Relaxed structures: F-43m GaN(111)A on 6H SiC(0001)B

4 cells of GaN(111)A on 4 of SiC(0001)B, with [01-1] along [11-20]; the film is strained by −3.3% and −3.3% in the plane and +1.5% along its normal. The learned potential PET-MAD placed the film on the substrate, for up to three pairs of terminations. DFT then relaxed up to 6 Å on each side of the interface, with the rest of the substrate held and the rest of the film rigid, and the same atoms of each slab alone.

The strained slab of F-43m GaN(111)A alone (36 Ga and 36 N atoms), relaxed in r2SCAN+rVV10:
72
Lattice="6.1485 0 0 -3.0743 5.3248 0 0 0 38.4" pbc="T T F"
N 1.535 0.888 7.652
Ga 0.153 1.687 8.8
Ga 2.918 1.687 8.8
Ga -1.54 4.617 8.8
N 4.61 2.663 9.249
Ga 1.535 4.439 9.43
N 0.003 0.004 9.773
N 3.067 0.004 9.773
N 1.535 2.658 9.773
Ga 4.609 2.666 11.444
Ga 0.006 0.008 11.679
Ga 3.063 0.008 11.679
Ga 1.534 2.655 11.679
N 4.609 0.929 12.302
N -0.036 3.534 12.302
N 3.104 3.534 12.302
N 1.534 0.89 12.35
Ga 1.534 0.893 14.253
Ga 4.608 0.893 14.253
Ga -0.003 3.555 14.253
Ga 3.071 3.555 14.253
N -0.003 1.78 14.951
N 3.071 1.78 14.951
N -1.541 4.442 14.951
N 1.534 4.442 14.951
Ga -0.003 1.78 16.887
Ga 3.071 1.78 16.887
Ga -1.541 4.442 16.887
Ga 1.534 4.442 16.887
N -0.003 0.005 17.586
N 3.071 0.005 17.586
N -1.541 2.667 17.586
N 1.534 2.667 17.586
Ga -0.003 0.005 19.522
Ga 3.071 0.005 19.522
Ga -1.541 2.667 19.522
Ga 1.534 2.667 19.522
N 1.534 0.893 20.221
N 4.608 0.893 20.221
N -0.003 3.555 20.221
N 3.071 3.555 20.221
Ga 1.534 0.893 22.157
Ga 4.608 0.893 22.157
Ga -0.003 3.555 22.157
Ga 3.071 3.555 22.157
N -0.003 1.78 22.856
N 3.071 1.78 22.856
N -1.541 4.442 22.856
N 1.534 4.442 22.856
Ga -0.003 1.78 24.792
Ga 3.071 1.78 24.792
Ga -1.541 4.442 24.792
Ga 1.534 4.442 24.792
N -0.003 0.005 25.491
N 3.071 0.005 25.491
N -1.541 2.667 25.491
N 1.534 2.667 25.491
Ga 3.072 0.007 27.414
Ga 1.55 2.678 27.43
Ga 4.594 2.678 27.43
Ga 3.072 5.315 27.43
N 1.52 0.902 28.117
N 4.623 0.903 28.117
N -0.002 3.539 28.116
N 3.072 3.557 28.101
Ga 1.715 0.792 30.05
Ga 0.002 3.762 30.048
Ga 4.436 0.796 30.051
Ga 3.073 3.558 30.112
N 3.073 1.813 30.729
N -1.563 4.428 30.725
N 1.563 4.433 30.727

The interface (36 C, 36 Ga, 36 N and 36 Si atoms), relaxed in r2SCAN+rVV10:
144
Lattice="6.1485 0 0 -3.0743 5.3248 0 0 0 60.48" pbc="T T F"
Si 0.003 1.832 7.256
Si -1.491 4.412 7.256
Si 1.49 4.412 7.257
C -0.001 0.001 7.479
C -1.518 2.674 7.51
C 1.524 2.672 7.508
C -0.001 5.307 7.508
Si 3.074 0.032 9.371
Si 1.565 2.648 9.37
Si 4.585 2.648 9.371
Si 0 0.001 9.482
C 0 1.78 10.017
C 3.074 1.776 10.036
C -1.533 4.436 10.017
C 1.532 4.436 10.017
Si 0 1.775 11.918
Si 3.074 1.775 11.918
Si -1.537 4.437 11.918
Si 1.537 4.437 11.918
C 1.537 0.887 12.544
C 4.611 0.887 12.544
C 0 3.55 12.544
C 3.074 3.55 12.544
Si 1.537 0.887 14.429
Si 4.611 0.887 14.429
Si 0 3.55 14.429
Si 3.074 3.55 14.429
C 0 0 15.054
C 3.074 0 15.054
C -1.537 2.662 15.054
C 1.537 2.662 15.054
Si 0 0 16.945
Si 3.074 0 16.945
Si -1.537 2.662 16.945
Si 1.537 2.662 16.945
C 1.537 0.887 17.576
C 4.611 0.887 17.576
C 0 3.55 17.576
C 3.074 3.55 17.576
Si 1.537 0.887 19.46
Si 4.611 0.887 19.46
Si 0 3.55 19.46
Si 3.074 3.55 19.46
C 0 1.775 20.087
C 3.074 1.775 20.087
C -1.537 4.437 20.087
C 1.537 4.437 20.087
Si 0 1.775 21.972
Si 3.074 1.775 21.972
Si -1.537 4.437 21.972
Si 1.537 4.437 21.972
C 0 0 22.597
C 3.074 0 22.597
C -1.537 2.662 22.597
C 1.537 2.662 22.597
Si 0 0 24.501
Si 3.074 0 24.485
Si -1.538 2.662 24.485
Si 1.537 2.662 24.485
C 0 1.785 25.123
C 3.074 1.774 25.102
C -1.528 4.432 25.123
C 1.528 4.432 25.123
Si 0 1.773 27.013
Si 3.074 1.774 26.987
Si -1.539 4.437 27.013
Si 1.538 4.438 27.013
C 1.54 0.888 27.584
C 4.608 0.888 27.584
C 3.074 3.546 27.585
C 0 3.549 27.722
Ga 1.517 0.875 29.548
Ga 4.631 0.875 29.549
Ga 3.074 3.572 29.549
Si 0 3.549 29.612
N -1.437 2.72 30.263
N 1.436 2.72 30.262
N 0 5.207 30.262
N 3.074 5.324 30.329
Ga -1.522 2.67 32.224
Ga 1.522 2.67 32.224
Ga 0 5.307 32.224
Ga 3.074 5.324 32.238
N 0 1.775 32.923
N 3.074 1.774 32.869
N -1.537 4.436 32.923
N 1.536 4.436 32.923
Ga 0 1.774 34.855
Ga 3.074 1.774 34.855
Ga -1.537 4.436 34.855
Ga 1.537 4.436 34.855
N 1.537 0.887 35.554
N 4.611 0.887 35.554
N 0 3.549 35.554
N 3.074 3.549 35.554
Ga 1.537 0.887 37.49
Ga 4.611 0.887 37.49
Ga 0 3.549 37.49
Ga 3.074 3.549 37.49
N -1.537 2.662 38.189
N 1.537 2.662 38.189
N -3.074 5.324 38.189
N 0 5.324 38.189
Ga -1.537 2.662 40.125
Ga 1.537 2.662 40.125
Ga -3.074 5.324 40.125
Ga 0 5.324 40.125
N 0 1.774 40.824
N 3.074 1.774 40.824
N -1.537 4.437 40.824
N 1.537 4.437 40.824
Ga 0 1.774 42.76
Ga 3.074 1.774 42.76
Ga -1.537 4.436 42.76
Ga 1.537 4.436 42.76
N 1.537 0.887 43.459
N 4.611 0.887 43.459
N 0 3.549 43.459
N 3.074 3.549 43.459
Ga 1.537 0.887 45.395
Ga 4.611 0.887 45.395
Ga 0 3.549 45.395
Ga 3.074 3.549 45.395
N -1.537 2.662 46.094
N 1.537 2.662 46.094
N -3.074 5.324 46.094
N 0 5.324 46.094
Ga 0.001 0.005 48.049
Ga -1.53 2.657 48.049
Ga 1.534 2.658 48.05
Ga 0.003 5.324 48.048
N 0.001 1.774 48.71
N 3.076 1.779 48.702
N -1.54 4.433 48.697
N 1.544 4.434 48.702
Ga 3.075 1.745 50.694
Ga -1.512 4.449 50.683
Ga 1.517 4.447 50.695
Ga 0.001 1.772 50.763
N 1.54 0.881 51.264
N 4.609 0.883 51.266
N 3.078 3.547 51.322
N -0.001 3.551 51.263
Ga 3.138 3.57 53.247

The strained slab of F-43m GaN(111)A alone (36 Ga and 36 N atoms), relaxed in r2SCAN+rVV10:
72
Lattice="6.1485 0 0 -3.0743 5.3248 0 0 0 38.4" pbc="T T F"
Ga 1.591 0.917 7.543
Ga 4.559 0.917 7.543
Ga 3.075 3.487 7.543
N -1.458 2.707 7.856
N 1.458 2.707 7.856
N 0.001 5.234 7.856
N -3.074 5.324 7.877
Ga -1.522 2.671 9.806
Ga 1.524 2.67 9.806
Ga 0.001 5.308 9.806
Ga 0.001 0 9.915
N 0 1.781 10.533
N 3.075 1.775 10.538
N -1.531 4.434 10.534
N 1.532 4.434 10.533
Ga 0.001 1.776 12.473
Ga 3.075 1.776 12.473
Ga -1.536 4.439 12.473
Ga 1.538 4.439 12.473
N 1.538 0.889 13.171
N 4.612 0.889 13.171
N 0.001 3.551 13.171
N 3.075 3.551 13.171
Ga 1.538 0.889 15.107
Ga 4.612 0.889 15.107
Ga 0.001 3.551 15.107
Ga 3.075 3.551 15.107
N 0.001 0.002 15.806
N 3.075 0.002 15.806
N -1.536 2.664 15.806
N 1.538 2.664 15.806
Ga 0.001 0.002 17.742
Ga 3.075 0.002 17.742
Ga -1.536 2.664 17.742
Ga 1.538 2.664 17.742
N 0.001 1.776 18.441
N 3.075 1.776 18.441
N -1.536 4.439 18.441
N 1.538 4.439 18.441
Ga 0.001 1.776 20.377
Ga 3.075 1.776 20.377
Ga -1.536 4.439 20.377
Ga 1.538 4.439 20.377
N 1.538 0.889 21.076
N 4.612 0.889 21.076
N 0.001 3.551 21.076
N 3.075 3.551 21.076
Ga 1.538 0.889 23.012
Ga 4.612 0.889 23.012
Ga 0.001 3.551 23.012
Ga 3.075 3.551 23.012
N 0.001 0.002 23.71
N 3.075 0.002 23.71
N -1.536 2.664 23.71
N 1.538 2.664 23.71
Ga 0.002 0.008 25.666
Ga 3.078 0.001 25.665
Ga -1.529 2.659 25.666
Ga 1.535 2.66 25.667
N 0.002 1.776 26.327
N 3.077 1.781 26.319
N -1.539 4.435 26.314
N 1.545 4.436 26.319
Ga 3.076 1.748 28.311
Ga 1.518 4.449 28.312
Ga -1.511 4.451 28.3
Ga 0.002 1.774 28.38
N 1.541 0.883 28.881
N 4.61 0.885 28.883
N 3.079 3.55 28.939
N 0 3.553 28.88
Ga 3.139 3.572 30.864

The interface (36 C, 36 Ga, 36 N and 36 Si atoms), relaxed in r2SCAN+rVV10:
144
Lattice="6.1485 0 0 -3.0743 5.3248 0 0 0 60.48" pbc="T T F"
Si 1.538 0.93 7.229
Si 0.037 3.525 7.229
Si 3.036 3.524 7.228
C 0.026 1.786 7.514
C 3.053 1.784 7.51
C -1.538 4.434 7.476
C 1.537 4.404 7.513
Si -0.006 1.771 9.396
Si 3.081 1.769 9.395
Si 1.538 4.443 9.395
Si -1.538 4.436 9.487
C 3.078 0 10.029
C 6.144 0.002 10.029
C 1.538 2.662 10.048
C 4.61 2.658 10.029
Si 0 0 11.934
Si 3.074 0 11.934
Si -1.537 2.662 11.934
Si 1.537 2.662 11.934
C 0 1.775 12.565
C 3.074 1.775 12.565
C -1.537 4.437 12.565
C 1.537 4.437 12.565
Si 0 1.775 14.45
Si 3.074 1.775 14.45
Si -1.537 4.437 14.45
Si 1.537 4.437 14.45
C 1.537 0.887 15.076
C 4.611 0.887 15.076
C 0 3.55 15.076
C 3.074 3.55 15.076
Si 1.537 0.887 16.962
Si 4.611 0.887 16.962
Si 0 3.55 16.962
Si 3.074 3.55 16.962
C 0 0 17.586
C 3.074 0 17.586
C -1.537 2.662 17.586
C 1.537 2.662 17.586
Si 0 0 19.477
Si 3.074 0 19.477
Si -1.537 2.662 19.477
Si 1.537 2.662 19.477
C 1.537 0.887 20.108
C 4.611 0.887 20.108
C 0 3.55 20.108
C 3.074 3.55 20.108
Si 1.537 0.887 21.993
Si 4.611 0.887 21.993
Si 0 3.55 21.993
Si 3.074 3.55 21.993
C 0 1.775 22.619
C 3.074 1.775 22.619
C -1.537 4.437 22.619
C 1.537 4.437 22.619
Si -0.001 1.775 24.5
Si 3.074 1.774 24.508
Si -1.537 4.438 24.508
Si 1.536 4.438 24.508
C 0 0.009 25.133
C 3.074 0 25.114
C -1.53 2.658 25.133
C 1.529 2.658 25.133
Si 3.074 -0.001 27.001
Si 1.538 2.663 27.029
Si 4.609 2.663 27.029
Si 3.074 5.323 27.029
C 3.074 1.772 27.608
C -1.536 4.438 27.608
C 1.535 4.438 27.608
C 0 1.774 27.741
Ga 3.074 1.748 29.572
Si 0 1.774 29.636
Ga -1.514 4.45 29.572
Ga 1.514 4.45 29.572
N 0 0.115 30.291
N -1.437 2.604 30.291
N 1.437 2.604 30.291
N 0 5.324 30.36
Ga -0.001 0.017 32.25
Ga 3.074 0 32.267
Ga -1.523 2.654 32.25
Ga 1.522 2.654 32.25
N 3.074 3.55 32.896
N 1.536 0.888 32.95
N 4.612 0.888 32.95
N -0.001 3.549 32.95
Ga 1.536 0.888 34.883
Ga 4.611 0.888 34.883
Ga -0.001 3.55 34.883
Ga 3.074 3.55 34.883
N -0.001 1.775 35.581
N 3.073 1.775 35.581
N -1.538 4.438 35.581
N 1.536 4.438 35.581
Ga -0.001 1.775 37.517
Ga 3.074 1.775 37.517
Ga -1.538 4.438 37.517
Ga 1.536 4.438 37.517
N 3.073 0 38.216
N 6.148 0 38.216
N -1.538 2.663 38.216
N 1.536 2.663 38.216
Ga -0.001 0 40.152
Ga 3.074 0 40.152
Ga -1.538 2.663 40.152
Ga 1.536 2.663 40.152
N 1.536 0.888 40.851
N 4.611 0.888 40.851
N -0.001 3.55 40.851
N 3.073 3.55 40.851
Ga 1.536 0.888 42.787
Ga 4.611 0.888 42.787
Ga -0.001 3.55 42.787
Ga 3.074 3.55 42.787
N -0.001 1.775 43.486
N 3.073 1.775 43.486
N -1.538 4.438 43.486
N 1.536 4.438 43.486
Ga -0.001 1.775 45.422
Ga 3.074 1.775 45.422
Ga -1.538 4.438 45.422
Ga 1.536 4.438 45.422
N 3.073 0 46.121
N 6.148 0 46.121
N -1.538 2.663 46.121
N 1.536 2.663 46.121
Ga 0.007 0.004 48.076
Ga 3.069 0.004 48.076
Ga -1.536 2.665 48.075
Ga 1.538 2.658 48.077
N 1.537 0.888 48.737
N 4.612 0.883 48.724
N 0.005 3.555 48.729
N 3.07 3.554 48.73
Ga 4.613 0.916 50.71
Ga -0.02 3.538 50.723
Ga 3.099 3.537 50.721
Ga 1.539 0.887 50.79
N -0.003 1.775 51.29
N 3.08 1.775 51.291
N -1.536 4.434 51.293
N 1.54 4.44 51.349
Ga 1.551 4.503 53.274
